Relaxed structures from a DFT study of one H2O molecule in porous organosilicate glass (SiCOH) with two methyl groups to three Si (modelled as Si27C18O45H54)

They can include metastable forms, forms that only their symmetry keeps from distorting, and reference structures, such as a clean host or a free molecule. Many lattices were held, and may come from another functional. Learned potentials proposed many of the starting structures, and made any amorphous part.

A cell of the film with one added H2O (18 C, 56 H, 46 O and 27 Si atoms), relaxed in r2SCAN+rVV10:
147
Lattice="13.1147 -0.3886 -0.0922 -0.3884 13.3201 0.3641 -0.1153 0.3827 12.5071" pbc="T T T"
O 9.872 -0.219 -0.052
C 11.561 3.24 0.059
O 3.121 1.044 0.168
C 10.461 10.402 0.34
H 11.381 9.813 0.423
Si 10.83 12.204 0.451
Si 8.392 -0.176 0.614
O 0.848 5.064 0.671
Si 2.066 11.06 0.704
O 8.067 1.349 1.079
H 11.507 2.884 1.094
H 9.788 10.092 1.147
Si 2.283 5.652 1.157
O 1.71 9.624 1.324
H 8.123 4.408 1.543
Si 3.117 0.384 1.634
H 6.428 3.889 1.572
H 3.456 3.578 1.714
O 1.97 7.049 1.906
O 2.521 12.097 1.867
O 11.56 12.539 1.872
C 7.368 3.88 2.134
O 4.539 0.68 2.326
C 3.146 4.47 2.27
H 6.727 9.403 2.268
O 8.045 12.185 2.3
H 4.492 8.706 2.428
O 1.95 1.052 2.531
Si 7.904 2.159 2.479
Si 2.064 8.544 2.488
H 4.041 4.918 2.714
H 2.482 4.142 3.077
H 7.214 4.438 3.063
C 3.729 8.875 3.194
C 7.165 9.652 3.239
O 12.625 10.548 3.222
O 9.311 2.117 3.289
H 8.185 9.251 3.262
Si 11.825 11.954 3.349
O 6.811 1.389 3.422
Si 5.602 0.329 3.487
H 3.828 9.91 3.541
Si 7.233 11.464 3.508
O 0.888 8.686 3.607
O 5.748 12.136 3.611
H 11.287 6.341 3.912
Si 1.241 1.054 3.981
H 3.953 8.214 4.038
H 6.584 9.162 4.024
O 10.448 11.683 4.139
O 12.685 13.006 4.223
O 0.738 2.537 4.383
Si 0.205 9.931 4.375
H 9.841 6.978 4.724
Si 9.851 1.993 4.82
O 11.314 2.685 4.847
O 4.928 0.454 4.946
H 2.668 6.098 4.935
C 10.808 6.49 4.886
O 7.979 11.789 4.931
O 2.28 0.551 5.106
O 10.02 0.432 5.239
O 1.34 10.767 5.172
H 10.632 5.501 5.319
O 12.215 8.951 5.301
Si 9.512 12.154 5.383
Si 12.814 2.661 5.456
H 8.581 3.881 5.763
Si 3.641 0.187 5.898
O 0.067 4.585 5.893
H 3.022 4.683 5.927
H 7.711 2.35 5.958
C 8.699 2.819 5.999
C 2.653 5.714 5.961
Si 11.883 7.503 5.976
H 6.63 11.045 6.195
H 2.379 8.379 6.304
O 0.196 7.158 6.366
H 5.116 11.137 6.49
Si 0.936 5.734 6.627
H 3.349 6.304 6.563
O 5.884 10.549 6.568
Si 2.065 10.756 6.628
O 3.227 11.907 6.599
H 12.795 0.536 6.724
H 3.912 9.138 6.768
H 9.869 10.191 6.809
C 9.947 11.275 6.934
C 12.936 1.596 6.959
H 9.069 2.742 7.026
C 2.836 9.118 6.967
H 3.707 2.238 7.247
H 10.979 11.5 7.225
C 3.798 1.164 7.443
O 11.145 7.814 7.391
H 0.8 2.091 7.533
H 12.178 1.879 7.699
O 0.933 11.182 7.723
H 9.29 11.578 7.756
H 4.775 0.994 7.909
H 2.673 8.779 7.995
H 3.021 0.884 8.164
O 0.952 5.459 8.234
H 4.776 10.181 8.889
Si 11.546 7.979 8.96
H 4.698 7.275 9.068
O 12.529 9.255 9.145
Si 0.51 10.813 9.239
O 12.335 6.64 9.426
H 4.377 5.592 9.508
H 4.519 11.832 9.458
H 2.589 3.552 9.595
Si 0.535 6.11 9.658
H 9.487 9.098 9.66
H 9.343 7.34 9.801
C 4.649 10.794 9.786
C 4.561 6.591 9.912
O -0.127 12.13 9.932
H 3.982 2.533 10.02
C 10.018 8.187 9.954
O 1.823 10.345 10.044
O 1.753 7.025 10.202
C 3.157 3.123 10.428
H 5.584 10.743 10.351
H 5.502 6.564 10.471
O 1.373 0.913 10.658
O 0.205 4.891 10.655
Si 3.241 10.265 10.833
H 6.992 0.243 11.027
H 3.584 3.945 11.013
Si 3.176 7.171 10.979
H 10.25 8.252 11.021
Si 0.018 12.968 11.306
O 3.409 8.736 11.356
Si 2.086 2.107 11.514
O 11.685 13.065 11.736
H 11.004 2.852 11.927
H 9.867 10.542 11.893
H 6.835 11.914 11.986
O 3.151 11.257 12.132
Si 0.07 4.343 12.186
O 0.943 2.974 12.262
C 6.618 12.942 12.292
O 3.114 6.314 12.359
H 10.836 4.528 12.487
O 0.639 12.021 12.468
H 5.613 12.956 12.729

A cell of the film with one added H2O (18 C, 56 H, 46 O and 27 Si atoms), relaxed in r2SCAN+rVV10:
147
Lattice="13.1147 -0.3886 -0.0922 -0.3884 13.3201 0.3641 -0.1153 0.3827 12.5071" pbc="T T T"
O 9.881 -0.18 -0.041
C 11.552 3.278 0.099
O 3.118 1.073 0.171
C 10.436 10.427 0.339
H 11.349 9.826 0.417
Si 10.827 12.224 0.454
Si 8.397 -0.131 0.617
O 0.863 5.058 0.71
Si 2.073 11.078 0.709
O 8.077 1.393 1.088
H 11.498 2.926 1.135
H 9.762 10.124 1.148
Si 2.297 5.663 1.17
O 1.722 9.646 1.34
Si 3.119 0.409 1.635
H 6.447 3.939 1.585
H 8.144 4.45 1.566
H 3.483 3.599 1.748
O 1.981 7.068 1.903
O 2.533 12.121 1.865
O 11.564 12.545 1.876
C 7.384 3.923 2.151
O 4.541 0.715 2.324
C 3.179 4.502 2.29
H 6.735 9.435 2.275
O 8.04 12.223 2.298
H 4.507 8.717 2.43
O 1.948 1.065 2.535
Si 7.91 2.198 2.49
Si 2.079 8.559 2.496
H 4.08 4.957 2.716
H 2.525 4.189 3.11
H 7.229 4.478 3.081
C 3.747 8.88 3.201
C 7.17 9.691 3.246
O 12.625 10.545 3.221
O 9.312 2.147 3.307
H 8.191 9.293 3.274
Si 11.83 11.953 3.349
O 6.808 1.43 3.424
Si 5.601 0.368 3.488
Si 7.233 11.503 3.51
O 0.906 8.696 3.619
H 3.85 9.911 3.558
O 5.748 12.175 3.618
H 11.316 6.344 3.918
Si 1.235 1.066 3.983
H 3.972 8.208 4.036
H 6.588 9.202 4.032
O 10.451 11.681 4.139
O -0.423 13.39 4.319
O 0.714 2.547 4.37
Si 0.214 9.94 4.379
H 9.866 6.985 4.718
Si 9.856 2.012 4.835
O 4.922 0.495 4.945
O 11.306 2.73 4.872
C 10.83 6.495 4.887
O 7.984 11.832 4.93
H 2.728 6.097 5.007
O 2.276 0.585 5.116
O 10.058 0.449 5.231
O 1.342 10.791 5.172
H 10.649 5.507 5.32
O 12.232 8.958 5.312
Si 9.522 12.173 5.381
Si 12.815 2.681 5.459
H 8.543 3.86 5.8
Si 3.64 0.214 5.899
O 0.097 4.598 5.891
H 7.712 2.306 5.984
C 8.689 2.798 6.025
H 3.053 4.694 6.028
C 2.68 5.725 6.036
Si 11.898 7.509 5.983
H 6.632 11.076 6.196
H 2.381 8.403 6.303
O 0.212 7.169 6.385
H 5.117 11.158 6.484
O 5.887 10.574 6.563
Si 2.072 10.781 6.625
O 3.235 11.931 6.586
H 12.783 0.549 6.71
Si 0.945 5.743 6.654
H 3.355 6.324 6.653
H 3.916 9.16 6.765
H 9.85 10.212 6.816
C 9.946 11.296 6.935
C 12.941 1.605 6.954
C 2.84 9.142 6.965
H 9.065 2.722 7.05
H 10.982 11.505 7.224
H 3.72 2.248 7.278
O 11.151 7.818 7.394
C 3.801 1.171 7.457
H 0.812 2.081 7.515
H 12.196 1.889 7.705
O 0.948 11.212 7.725
H 9.295 11.615 7.756
H 4.774 0.985 7.924
H 2.677 8.805 7.994
H 3.019 0.887 8.17
O 0.919 5.454 8.258
H 4.784 10.18 8.899
Si 11.549 8 8.962
H 4.707 7.296 9.078
O 12.537 9.274 9.13
Si 0.518 10.831 9.238
O 12.334 6.667 9.449
H 4.404 5.61 9.521
H 4.529 11.832 9.462
H 2.553 3.574 9.598
H 9.488 9.129 9.647
Si 0.525 6.125 9.679
H 9.346 7.372 9.805
C 4.655 10.796 9.793
C 4.573 6.613 9.923
C 10.02 8.222 9.949
O -0.123 12.142 9.938
H 3.959 2.574 10.022
O 1.828 10.357 10.045
O 1.76 7.033 10.198
C 3.127 3.155 10.431
H 5.588 10.745 10.363
H 5.51 6.598 10.489
O 1.374 0.924 10.664
O 0.193 4.922 10.692
Si 3.243 10.275 10.839
H 6.99 0.331 11.038
H 3.546 3.983 11.012
Si 3.178 7.182 10.983
H 10.251 8.297 11.016
Si 0.02 12.979 11.313
O 3.402 8.746 11.367
Si 2.071 2.126 11.52
O 11.685 13.075 11.739
H 9.835 10.576 11.893
H 6.856 11.988 11.946
H 10.983 2.894 11.97
O 3.154 11.271 12.134
Si 0.062 4.359 12.217
O 0.916 2.976 12.269
C 6.627 13.003 12.284
O 3.112 6.317 12.358
H 10.839 4.574 12.526
O 0.641 12.034 12.475
H 5.623 12.992 12.724

A cell of the film with one added H2O (18 C, 56 H, 46 O and 27 Si atoms), relaxed in r2SCAN+rVV10:
147
Lattice="13.1147 -0.3886 -0.0922 -0.3884 13.3201 0.3641 -0.1153 0.3827 12.5071" pbc="T T T"
O 3.226 1.105 0.187
H 11.462 9.872 0.293
Si 10.85 12.246 0.418
Si 8.387 -0.229 0.581
O 0.987 5.232 0.649
Si 2.113 11.159 0.702
H 9.828 10.074 0.949
O 8.009 1.255 1.126
H 11.656 3.048 1.051
Si 2.472 5.758 1.096
O 1.774 9.706 1.296
H 3.594 3.643 1.587
H 6.292 3.72 1.62
H 7.96 4.318 1.56
Si 3.155 0.458 1.66
O 2.236 7.159 1.866
O 2.536 12.173 1.893
O 11.537 12.532 1.868
C 7.239 3.764 2.168
C 3.295 4.519 2.172
O 8.048 12.05 2.201
H 6.777 9.277 2.259
O 4.555 0.71 2.408
O 1.962 1.155 2.5
Si 7.859 2.072 2.522
H -0.064 5.55 2.467
Si 2.125 8.644 2.471
H 4.189 4.928 2.653
H 4.506 9.103 2.65
H 2.605 4.178 2.95
H 7.072 4.325 3.093
C 7.198 9.563 3.227
O 12.572 10.505 3.183
O 9.292 2.103 3.284
O 12.891 5.471 3.279
H 8.226 9.185 3.268
Si 11.827 11.942 3.337
H 0.085 6.781 3.367
C 3.668 9.102 3.353
Si 7.24 11.387 3.45
Si 5.616 0.219 3.524
O 6.84 1.268 3.521
O 0.827 8.628 3.467
O 5.745 12.048 3.505
H 3.609 10.101 3.796
Si 1.257 1.078 3.955
H 6.624 9.068 4.014
H 3.893 8.379 4.144
O 10.474 11.706 4.171
Si 0.061 9.797 4.298
O -0.369 13.366 4.258
O 0.722 2.532 4.42
H 10.739 5.853 4.507
H 2.344 6.02 4.653
Si 9.818 1.981 4.822
O 11.292 2.642 4.849
O 7.972 11.761 4.852
O 4.944 0.214 4.987
O 2.325 0.554 5.038
O 11.991 8.706 5.038
O 1.135 10.556 5.236
O 9.947 0.422 5.257
H 9.487 6.879 5.269
C 10.423 6.337 5.437
Si 9.467 12.145 5.372
Si 12.766 2.551 5.51
H 2.874 4.645 5.621
H 8.519 3.883 5.685
C 2.492 5.67 5.68
H 7.699 2.341 5.999
C 8.673 2.841 5.983
Si 11.747 7.447 6.048
O 0 4.4 6.188
H 10.236 5.549 6.174
H 3.253 6.288 6.161
O 0.053 7.053 6.293
Si 3.217 13.383 6.257
H 12.685 0.295 6.539
Si 0.886 5.684 6.582
H 2.183 8.228 6.592
O 3.009 11.811 6.611
H 3.75 9.048 6.676
Si 1.887 10.64 6.671
H 9.799 10.176 6.801
C 12.838 1.322 6.886
C 9.865 11.26 6.931
H 9.074 2.838 7.002
C 2.726 9.048 7.063
H 3.784 2.125 7.213
H 10.886 11.488 7.257
C 3.789 1.052 7.431
H 0.695 1.75 7.484
O 11.339 8.104 7.48
H 12.072 1.537 7.639
H 9.18 11.558 7.732
O 0.737 11.028 7.762
H 4.735 0.819 7.93
H 2.973 0.846 8.133
H 2.759 8.845 8.137
O 1.158 5.625 8.194
H 4.661 10.449 8.78
H 4.758 7.407 8.957
Si 11.617 8.047 9.076
Si 0.484 10.864 9.349
H 4.466 5.732 9.44
O 12.441 6.685 9.392
O 12.505 9.329 9.53
H 2.742 3.582 9.582
Si 0.69 6.227 9.616
H 4.614 12.037 9.553
H 9.426 8.917 9.728
C 4.682 10.962 9.746
C 4.657 6.74 9.82
H 9.446 7.147 9.753
O -0.069 12.265 9.941
H 4.096 2.509 9.993
C 10.027 8.042 9.994
O 1.882 10.48 10.055
O 1.853 7.198 10.184
H 5.65 10.765 10.215
C 3.31 3.145 10.41
H 5.614 6.729 10.35
O 0.416 4.996 10.62
O 1.427 1.033 10.699
Si 3.306 10.408 10.828
Si 3.298 7.315 10.921
H 7.012 0.312 10.987
H 3.789 3.957 10.967
H 10.195 8.061 11.075
O 3.531 8.875 11.322
Si 0.065 13.09 11.326
Si 2.213 2.196 11.531
H 9.997 10.625 11.712
H 6.913 11.949 11.813
O 11.733 13.187 11.757
H 11.178 2.995 11.885
O 3.213 11.38 12.14
Si 0.241 4.482 12.155
C 6.65 12.939 12.198
O 1.128 3.13 12.288
O 3.267 6.414 12.276
O 9.76 0.182 12.436
H 11.001 4.679 12.421
C 11.61 3.775 12.52
O 0.685 12.117 12.468
H 5.64 12.879 12.619
C 10.417 10.826 12.703

A cell of the film with one added H2O (18 C, 56 H, 46 O and 27 Si atoms), relaxed in r2SCAN+rVV10:
147
Lattice="13.1147 -0.3886 -0.0922 -0.3884 13.3201 0.3641 -0.1153 0.3827 12.5071" pbc="T T T"
O 9.827 -0.193 -0.068
O 3.177 1.155 0.206
O 1.081 5.467 0.292
H 11.481 9.92 0.26
Si 10.816 12.276 0.417
Si 8.338 -0.228 0.583
Si 2.042 11.148 0.692
H 11.745 3.229 0.833
H 9.814 10.076 0.836
Si 2.469 5.858 1.055
O 7.966 1.246 1.16
O 1.63 9.723 1.312
H 3.474 3.672 1.449
H 6.291 3.746 1.648
H 7.969 4.315 1.637
Si 3.086 0.459 1.654
O 2.14 7.174 1.929
O 2.513 12.172 1.858
O 11.465 12.522 1.891
C 3.092 4.472 2.091
C 7.226 3.761 2.218
O 7.989 12.022 2.18
H 6.682 9.258 2.255
O 4.452 0.737 2.452
O 1.845 1.104 2.47
Si 1.998 8.67 2.503
Si 7.809 2.054 2.561
H 4.359 9.267 2.586
H 2.306 4.043 2.72
H 3.912 4.801 2.739
H 7.046 4.308 3.15
C 7.102 9.555 3.221
O 12.434 10.483 3.242
O 9.229 2.047 3.347
C 3.56 9.179 3.329
H 8.128 9.172 3.27
Si 7.153 11.38 3.421
Si 11.718 11.932 3.366
O 5.663 12.058 3.436
Si 5.541 0.21 3.523
O 6.758 1.266 3.537
O 0.728 8.649 3.521
H 3.47 10.149 3.827
Si 1.192 1.017 3.946
H 6.522 9.075 4.013
H 3.874 8.432 4.066
O 10.351 11.744 4.182
O 12.654 12.951 4.2
H 2.028 5.936 4.278
O 0.684 2.477 4.434
Si -0.032 9.801 4.359
H 10.464 6.003 4.539
O 7.849 11.769 4.837
Si 9.74 1.935 4.891
O 11.245 2.539 4.89
O 4.902 0.155 5
O 2.284 0.483 4.996
O 11.931 8.738 5.171
H 2.84 4.723 5.282
C 2.33 5.691 5.299
O 1.059 10.59 5.259
O 9.819 0.383 5.364
H 9.36 7.072 5.428
Si 9.338 12.12 5.397
Si 12.727 2.46 5.525
C 10.256 6.449 5.516
H 3.045 6.448 5.635
H 8.49 3.896 5.681
C 8.64 2.87 6.032
H 7.66 2.385 6.093
O -0.061 4.349 6.146
Si 11.682 7.434 6.121
H 10.042 5.645 6.227
O -0.05 6.966 6.198
Si 3.164 13.346 6.255
Si 0.871 5.653 6.408
H 3.383 8.832 6.452
H 12.715 0.237 6.611
H 9.65 10.08 6.727
Si 1.786 10.659 6.706
O 2.954 11.785 6.651
C 12.83 1.277 6.935
C 9.719 11.156 6.911
H 9.063 2.923 7.04
H 1.816 8.244 7.037
C 2.554 9.043 7.135
H 3.652 2.131 7.153
H 10.738 11.36 7.258
C 3.71 1.065 7.399
H 0.677 1.749 7.545
H 11.725 4.235 7.545
O 11.399 7.973 7.624
H 12.042 1.481 7.67
H 9.029 11.413 7.721
O 0.633 11.109 7.77
H 4.675 0.891 7.884
O 1.357 5.59 7.96
H 2.918 0.841 8.123
H 2.936 9.015 8.158
O 11.265 4.556 8.336
H 4.547 10.648 8.701
H 11.869 4.342 9.066
Si 11.921 7.986 9.16
O 0.193 7.531 9.35
Si 1.128 6.229 9.424
H 5.518 7.414 9.376
Si 0.364 10.973 9.358
H 2.963 3.516 9.505
O 12.305 9.52 9.556
H 4.409 12.182 9.563
C 4.536 11.104 9.695
O -0.121 12.404 9.931
H 4.224 2.383 10.028
H 10.344 6.349 10.045
O 2.566 6.644 10.007
O 1.743 10.515 10.062
H 5.498 5.837 10.172
H 5.513 10.938 10.159
O 0.415 5.086 10.341
C 5.361 6.91 10.335
C 10.635 7.369 10.312
H 9.744 8.003 10.265
C 3.458 3.08 10.379
O 1.406 1.116 10.704
Si 3.203 10.428 10.764
H 3.96 3.89 10.921
H 6.963 0.361 10.991
H 6.139 7.249 11.025
Si 3.687 7.276 10.996
O 3.477 8.878 11.134
H 11.001 7.38 11.344
Si 0.033 13.184 11.338
Si 2.257 2.257 11.495
H 10.069 10.667 11.618
H 11.278 3.107 11.686
H 6.858 11.989 11.785
O 11.715 13.287 11.803
Si 0.316 4.648 11.922
O 1.221 3.319 12.14
O 3.138 11.309 12.141
H 11.056 4.804 12.159
C 6.598 12.972 12.189
C 11.69 3.922 12.291
O 0.65 12.172 12.445
O 3.503 6.604 12.463
C 10.431 10.858 12.633
H 5.589 12.906 12.611

A cell of the film with one added H2O (18 C, 56 H, 46 O and 27 Si atoms), relaxed in r2SCAN+rVV10:
147
Lattice="13.1147 -0.3886 -0.0922 -0.3884 13.3201 0.3641 -0.1153 0.3827 12.5071" pbc="T T T"
O 3.171 1.019 0.206
C 10.563 10.368 0.363
O 9.48 13.025 0.35
H 11.5 9.811 0.467
Si 10.862 12.185 0.473
O 0.917 5.148 0.621
Si 2.09 11.066 0.706
H 11.535 3.005 0.989
Si 7.997 13.042 1.017
O 8.041 1.235 1.136
Si 2.359 5.688 1.143
H 9.884 10.039 1.157
O 1.741 9.61 1.293
H 6.322 3.699 1.516
H 7.979 4.324 1.515
H 3.461 3.559 1.624
Si 3.163 0.359 1.673
O 2.528 12.076 1.897
O 11.588 12.558 1.888
O 2.072 7.056 1.959
C 7.243 3.77 2.105
C 3.198 4.448 2.209
O 8.029 12.052 2.315
O 4.594 0.609 2.36
Si 7.869 2.094 2.506
Si 2.104 8.573 2.491
H 4.537 8.743 2.471
H 6.802 9.27 2.51
O 2.012 1.055 2.567
H 4.121 4.843 2.646
H 2.534 4.122 3.017
H 7.02 4.346 3.009
C 3.756 8.96 3.208
O 12.673 10.574 3.22
O 9.297 2.144 3.281
Si 11.864 11.975 3.363
O 6.838 1.305 3.505
H 8.258 9.21 3.517
C 7.232 9.591 3.463
H 3.85 10.014 3.489
Si 5.62 0.254 3.558
O 0.926 8.71 3.604
Si 7.271 11.424 3.61
O 5.766 12.057 3.701
H 5.765 6.899 3.831
Si 1.266 1.094 3.998
H 11.167 6.29 4.074
H 3.946 8.357 4.103
O 10.498 11.692 4.164
O 0.738 2.585 4.338
H 6.662 9.138 4.28
O -0.392 13.42 4.325
Si 0.228 9.946 4.376
O 5.807 6.17 4.464
Si 9.875 2.041 4.799
O 11.321 2.777 4.791
H 4.893 6.035 4.751
H 2.61 6.199 4.805
H 9.784 6.989 4.943
O 4.899 0.389 4.99
O 8.044 11.853 4.976
C 10.756 6.501 5.067
O 10.115 0.49 5.218
O 2.274 0.643 5.168
O 1.354 10.771 5.201
O 12.214 8.959 5.268
Si 12.816 2.724 5.407
Si 9.575 12.208 5.405
H 10.597 5.539 5.564
H 8.54 3.887 5.734
H 3.035 4.757 5.745
O 0.097 4.643 5.848
C 2.668 5.788 5.821
Si 3.617 0.225 5.97
H 7.761 2.321 5.997
C 8.725 2.84 5.996
Si 11.906 7.555 6.035
H 3.381 6.371 6.41
O 0.231 7.208 6.376
H 2.391 8.387 6.417
Si 0.98 5.781 6.573
H 3.937 9.229 6.63
H 12.744 0.611 6.689
Si 2.024 10.766 6.683
O 3.091 11.984 6.767
C 12.919 1.667 6.916
H 9.944 10.284 6.885
H 9.127 2.811 7.014
C 2.901 9.172 6.979
C 10.04 11.371 6.971
H 3.832 2.33 7.227
H 11.085 11.587 7.225
C 3.837 1.262 7.468
H 0.788 2.139 7.482
O 11.26 7.941 7.475
H 12.173 1.976 7.657
O 0.804 11.018 7.738
H 9.413 11.715 7.8
H 4.792 1.038 7.956
H 2.901 8.875 8.033
H 3.035 1.072 8.189
O 1.082 5.479 8.17
H 4.741 10.335 8.836
H 4.854 7.241 9.076
Si 11.616 7.96 9.061
Si 0.497 10.805 9.309
O 12.472 6.624 9.405
O 12.51 9.266 9.419
H 4.553 11.957 9.508
H 2.715 3.535 9.634
H 4.584 5.584 9.63
Si 0.685 6.112 9.61
H 9.461 7.092 9.821
H 9.463 8.862 9.79
C 4.679 10.901 9.769
O -0.077 12.185 9.934
C 4.723 6.615 9.966
C 10.062 7.98 10.037
O 1.872 10.395 10.043
H 4.088 2.51 10.105
O 1.906 7.034 10.135
H 5.632 10.796 10.295
C 3.257 3.111 10.485
H 5.652 6.661 10.544
O 0.392 4.88 10.603
O 1.393 0.956 10.703
Si 3.291 10.325 10.825
H 7.017 0.164 11.047
Si 3.296 7.213 10.964
H 3.676 3.935 11.072
H 10.272 8 11.111
O 3.503 8.789 11.306
Si 0.044 13.002 11.324
Si 2.151 2.119 11.562
H 11.114 2.913 11.821
O 11.704 13.077 11.757
H 9.998 10.488 11.907
H 6.863 11.828 11.99
Si 0.176 4.393 12.148
O 3.189 11.286 12.144
O 1.041 3.026 12.315
H 10.93 4.61 12.309
C 6.632 12.851 12.304
O 3.198 6.393 12.363
C 11.528 3.704 12.453
O 0.668 12.034 12.468
H 5.621 12.852 12.725

A cell of the film with one added H2O (18 C, 56 H, 46 O and 27 Si atoms), relaxed in r2SCAN+rVV10:
147
Lattice="13.1147 -0.3886 -0.0922 -0.3884 13.3201 0.3641 -0.1153 0.3827 12.5071" pbc="T T T"
C 11.522 3.244 0.047
O 3.105 1.027 0.175
O 9.429 12.944 0.33
C 10.541 10.307 0.386
H 11.486 9.759 0.461
Si 10.824 12.128 0.459
O 0.807 5.055 0.695
Si 2.044 11.049 0.692
Si 7.955 12.995 1.008
O 8.029 1.203 1.099
H 11.446 2.886 1.08
Si 2.244 5.645 1.172
H 9.896 9.984 1.212
O 1.681 9.612 1.308
H 8.084 4.282 1.411
H 6.393 3.756 1.489
Si 3.136 0.359 1.637
H 3.413 3.572 1.736
O 1.926 7.046 1.914
O 2.499 12.078 1.861
O 11.556 12.533 1.861
C 7.339 3.785 2.04
O 4.586 0.608 2.291
C 3.126 4.477 2.283
H 4.475 8.729 2.285
O 7.982 12.03 2.326
Si 7.887 2.086 2.457
Si 2.061 8.545 2.475
O 2.012 1.05 2.566
H 4.038 4.924 2.695
H 6.739 9.258 2.655
H 7.193 4.39 2.941
H 2.481 4.17 3.112
C 3.761 8.858 3.107
O 9.314 2.079 3.239
O 12.639 10.57 3.226
Si 11.836 11.977 3.346
Si 5.589 0.307 3.523
O 6.813 1.351 3.452
H 3.872 9.879 3.49
O 0.93 8.722 3.633
C 7.174 9.622 3.59
H 8.197 9.237 3.673
Si 7.236 11.462 3.654
O 5.737 12.101 3.739
H 4.035 8.156 3.902
Si 1.242 1.1 3.982
H 11.427 6.316 3.956
H 7.074 7.141 4.145
O 10.468 11.719 4.154
O 0.716 2.596 4.302
O -0.418 13.431 4.292
H 6.579 9.239 4.426
Si 0.241 9.976 4.383
H 9.965 7.054 4.63
O 6.993 6.33 4.665
Si 9.879 2.055 4.765
O 11.312 2.817 4.76
O 4.849 0.499 4.937
C 10.892 6.531 4.887
H 2.786 6.155 5.041
O 8.029 11.924 4.996
O 10.136 0.522 5.245
O 2.222 0.651 5.178
O 1.374 10.834 5.16
H 10.635 5.569 5.341
O 12.265 8.998 5.327
Si 12.812 2.765 5.37
H 7.544 6.486 5.443
Si 9.572 12.244 5.412
H 8.488 3.912 5.557
O 0.115 4.685 5.786
Si 3.597 0.271 5.944
H 7.752 2.353 5.946
C 8.701 2.896 5.906
H 3.076 4.724 6.027
Si 11.939 7.551 6.001
C 2.71 5.757 6.058
H 2.447 8.436 6.283
O 0.253 7.221 6.424
Si 0.962 5.77 6.634
H 3.973 9.269 6.617
Si 2.059 10.807 6.638
H 12.676 0.683 6.698
H 3.379 6.331 6.704
O 3.136 12.018 6.717
C 12.912 1.733 6.897
H 9.104 2.959 6.922
C 2.92 9.198 6.907
H 9.926 10.296 6.862
C 10.047 11.379 6.961
H 3.796 2.359 7.232
H 11.101 11.568 7.194
H 0.802 2.163 7.424
O 11.168 7.85 7.404
C 3.81 1.288 7.456
H 12.213 2.098 7.657
O 0.853 11.067 7.705
H 9.447 11.725 7.809
H 4.764 1.062 7.944
H 2.862 8.853 7.944
H 3.006 1.079 8.172
O 0.888 5.408 8.224
H 4.734 10.132 8.89
Si 11.527 7.96 8.989
H 4.697 7.23 9.087
Si 0.477 10.783 9.249
O 12.477 9.245 9.257
O 12.319 6.615 9.433
H 4.514 11.795 9.441
H 2.557 3.553 9.621
H 4.407 5.552 9.564
Si 0.515 6.077 9.653
H 9.309 7.256 9.748
H 9.434 9.024 9.686
C 4.637 10.761 9.779
C 4.564 6.564 9.947
C 9.969 8.106 9.95
O -0.117 12.138 9.909
O 1.814 10.331 10.025
H 3.96 2.558 10.069
O 1.752 6.991 10.16
H 5.573 10.7 10.342
C 3.119 3.134 10.463
H 5.497 6.57 10.521
O 1.328 0.923 10.677
O 0.2 4.873 10.671
Si 3.22 10.246 10.829
Si 3.152 7.147 10.977
H 10.176 8.127 11.024
H 3.524 3.962 11.056
O 3.381 8.715 11.347
Si -0.008 12.959 11.296
H 6.573 13.4 11.409
Si 2.053 2.103 11.541
O 11.641 13.012 11.721
H 10.97 2.861 11.904
H 9.938 10.412 11.953
H 6.771 11.758 12.039
O 3.133 11.239 12.124
Si 0.041 4.333 12.204
O 0.913 2.963 12.303
C 6.568 12.796 12.322
O 3.062 6.306 12.363
H 10.806 4.538 12.466
O 0.621 12.009 12.45
H 5.561 12.835 12.75
